Relaxed point defects in SrSeCaTe (Pmmn)

Each is one defect in a periodic cell, named by the atoms that it adds and removes. Nearby atoms may have rearranged, and its site needn't be the most stable one. Unless it was free, the lattice is the bulk crystal's, which may come from another functional.

Te in place of one Sr atom (Ca24Se24Sr23Te25, charge +2), relaxed in r2SCAN+rVV10:
96
Lattice="0 12.5857 -8.9144 0 12.5857 8.9144 13.3241 0 -8.9144" pbc="T T T"
Ca 12.18 10.975 -14.596
Te 12.384 14.155 -14.603
Te 9.999 11.043 -12.346
Ca 9.995 7.865 -12.152
Ca 9.926 14.157 -12.062
Se 12.226 7.85 -10.08
Se 7.772 7.863 -10.1
Se 7.755 14.156 -10.084
Se 12.204 14.156 -10.108
Se 12.225 20.463 -10.08
Sr 12.206 4.713 -9.958
Sr 3.336 11.014 -9.957
Sr 7.77 10.995 -9.94
Sr 12.212 11.004 -9.947
Sr 7.77 17.317 -9.94
Sr 12.212 17.309 -9.948
Sr 5.557 7.863 -7.898
Sr 9.986 7.864 -7.897
Sr 5.569 14.156 -7.928
Sr 9.986 14.156 -7.878
Sr 9.986 20.449 -7.897
Se 10.004 4.708 -7.754
Se 5.54 11.019 -7.756
Se 9.992 11.013 -7.754
Te 1.109 14.158 -7.787
Se 5.539 17.294 -7.756
Se 9.992 17.3 -7.754
Se 10.003 23.605 -7.754
Se 1.11 11.254 -7.728
Ca 7.768 4.725 -5.702
Ca 12.179 4.75 -5.68
Ca 3.363 10.976 -5.682
Ca 7.774 11.003 -5.702
Ca 12.213 11.011 -5.69
Te 3.161 14.154 -5.691
Ca 3.365 17.335 -5.68
Ca 7.774 17.31 -5.702
Ca 12.214 17.301 -5.691
Ca 7.768 23.589 -5.701
Te 7.827 1.571 -5.502
Te 3.317 7.872 -5.519
Te 7.772 7.864 -5.497
Te 12.227 7.855 -5.518
Te 7.715 14.157 -5.502
Te 12.205 14.156 -5.483
Te 3.318 20.44 -5.52
Te 7.771 20.45 -5.497
Te 12.226 20.455 -5.518
Te 1.109 4.719 -3.415
Te 5.549 4.707 -3.419
Te 9.998 4.684 -3.432
Te 1.109 11.031 -3.445
Te 5.544 11.043 -3.432
Te 9.995 11.023 -3.419
Te 1.11 17.284 -3.445
Te 5.545 17.271 -3.431
Te 9.994 17.292 -3.42
Te 5.548 23.608 -3.419
Ca 5.589 1.572 -3.27
Ca 9.954 14.157 -3.272
Ca 1.109 7.866 -3.235
Ca 5.549 7.866 -3.238
Ca 9.996 7.863 -3.237
Ca 1.11 14.157 -3.17
Ca 1.109 20.45 -3.234
Ca 5.548 20.449 -3.238
Ca 5.617 14.157 -3.145
Se 3.318 7.85 -1.166
Se 7.772 7.863 -1.186
Se 3.34 14.157 -1.194
Se 7.788 14.156 -1.17
Se 3.318 20.463 -1.166
Se 3.211 1.572 -1.047
Sr 3.337 4.714 -1.044
Sr 3.331 11.004 -1.033
Sr 7.773 10.996 -1.025
Sr 12.207 11.015 -1.041
Se 12.328 14.157 -1.048
Sr 3.331 17.31 -1.033
Sr 7.774 17.317 -1.025
Sr 1.11 7.921 1.011
Sr 5.557 7.864 1.017
Sr 1.11 14.157 1.033
Sr 5.555 14.157 1.038
Sr 9.974 14.156 0.989
Sr 1.11 20.396 1.011
Se 1.11 4.461 1.187
Se 1.109 11.014 1.158
Se 5.55 11.013 1.16
Se 1.109 17.299 1.157
Se 5.55 17.3 1.161
Ca 3.329 11.011 3.225
Ca 3.329 17.303 3.224
Te 3.337 14.156 3.433
Te 1.109 11.012 5.5
Ca 1.108 14.158 5.695
